Relaxed structures: NiAl(110) on Sc2O3(110) (bixbyite structure)

The metal film is strained to fit the substrate, and the learned potential PET-MAD placed it. DFT then relaxed the substrate's upper half and the film's two nearest planes, with the rest of the film rigid.

The substrate's slab alone (48 O and 32 Sc atoms), relaxed in r2SCAN+rVV10:
80
Lattice="-2.8328 8.0123 0 -8.4983 0 0 0 0 31.8864" pbc="T T F"
O -3.142 1.201 5.5
O -3.72 6.732 5.508
Sc -7.443 5.086 5.617
O -8.065 7.026 5.58
O -6.386 3.327 5.669
Sc -4.467 2.662 5.793
O -9.337 4.728 5.83
Sc -10.151 6.725 5.796
O -7.642 0.672 5.874
Sc -1.221 0.722 5.96
O -3.653 3.979 7
Sc -6.903 7.855 7.01
Sc -7.137 2.012 7.245
O -6.36 5.746 7.156
O -9.188 2.316 7.304
Sc -4.261 5.977 7.326
O -5.024 1.665 7.42
Sc -1.625 4.112 7.621
O -2.196 6.198 7.683
O -4.843 7.965 7.674
O -7.681 0.731 8.933
Sc -4.477 3.147 8.887
O -7.677 7.304 8.915
O -6.605 3.238 8.996
Sc -1.202 1.279 9.107
Sc -6.884 5.287 9.134
O -8.908 4.862 9.195
O -2.437 3.002 9.269
O -4.722 5.174 9.267
Sc -9.705 6.878 9.362
O -2.162 0.096 10.507
Sc -6.889 1.864 10.559
O -4.737 2.042 10.587
Sc -1.422 4.009 10.836
O -2.42 5.863 10.77
Sc -7.082 8.01 10.808
O -8.91 2.149 10.91
O -6.601 5.97 11.083
Sc -4.452 6.153 11.085
O -9.168 7.912 11.157
Sc -1.623 1.147 12.319
O -6.604 2.821 12.402
O -8.908 4.99 12.41
O -2.429 3.139 12.473
Sc -4.459 2.721 12.59
Sc -10.119 6.715 12.57
O -3.655 0.722 12.72
O -4.739 4.774 12.662
O -3.655 7.283 12.732
Sc -6.884 4.873 12.848
O -0.678 1.776 14.045
O -9.3 7.995 13.977
Sc -9.713 3.849 14.051
Sc -7.085 2.002 14.259
Sc -4.259 6.008 14.293
O -6.333 6.34 14.259
O -2.172 5.66 14.366
Sc -4.47 0.152 14.513
O -5.009 2.231 14.574
O -7.677 4.009 14.651
Sc -10.15 7.106 15.805
O -2.044 3.248 15.867
O -4.857 4.715 15.919
O -3.761 7.242 15.9
O -7.569 1.198 16.133
Sc -1.217 1.267 16.063
Sc -6.862 5.294 16.142
O -3.283 0.88 16.156
O -8.081 7.011 16.218
Sc -4.114 2.84 16.459
O -7.792 4.085 17.477
Sc -4.012 5.781 17.463
O -10.416 5.99 17.459
Sc -1.465 3.984 17.646
Sc -7.094 7.987 17.61
O -5.344 1.708 17.816
Sc -7.347 2.216 17.805
O -5.894 6.429 17.837
O -0.845 1.958 17.983
O -3.442 3.921 18.064

The strained film alone (24 Al and 24 Ni atoms), relaxed in r2SCAN+rVV10:
48
Lattice="-2.8328 8.0123 0 -8.4983 0 0 0 0 31.8864" pbc="T T F"
Al -8.389 0.187 20.211
Al -4.612 1.522 20.211
Al -9.334 2.857 20.211
Al -5.556 4.193 20.211
Al -10.278 5.528 20.211
Al -6.501 6.864 20.211
Ni -2.251 0.854 20.413
Ni -6.973 2.19 20.413
Ni -3.196 3.525 20.413
Ni -7.917 4.861 20.413
Ni -4.14 6.196 20.413
Ni -8.861 7.531 20.413
Al -6.501 0.854 22.326
Al -2.724 2.19 22.326
Al -7.446 3.525 22.326
Al -3.669 4.86 22.326
Al -8.39 6.196 22.326
Al -4.613 7.531 22.326
Ni -4.141 0.186 22.353
Ni -8.862 1.522 22.353
Ni -5.085 2.857 22.353
Ni -9.806 4.193 22.353
Ni -6.029 5.528 22.353
Ni -10.751 6.863 22.353
Al -8.39 0.187 24.355
Ni -2.252 0.854 24.355
Al -4.613 1.522 24.355
Ni -6.974 2.19 24.355
Al -9.334 2.857 24.355
Ni -3.197 3.525 24.355
Al -5.557 4.193 24.355
Ni -7.918 4.861 24.355
Al -10.279 5.528 24.355
Ni -4.141 6.196 24.355
Al -6.502 6.864 24.355
Ni -8.862 7.531 24.355
Ni -4.141 0.187 26.375
Al -6.502 0.854 26.375
Ni -8.862 1.522 26.375
Al -2.725 2.19 26.375
Ni -5.085 2.857 26.375
Al -7.446 3.525 26.375
Ni -9.807 4.193 26.375
Al -3.669 4.861 26.375
Ni -6.029 5.528 26.375
Al -8.39 6.196 26.375
Ni -10.751 6.864 26.375
Al -4.613 7.531 26.375
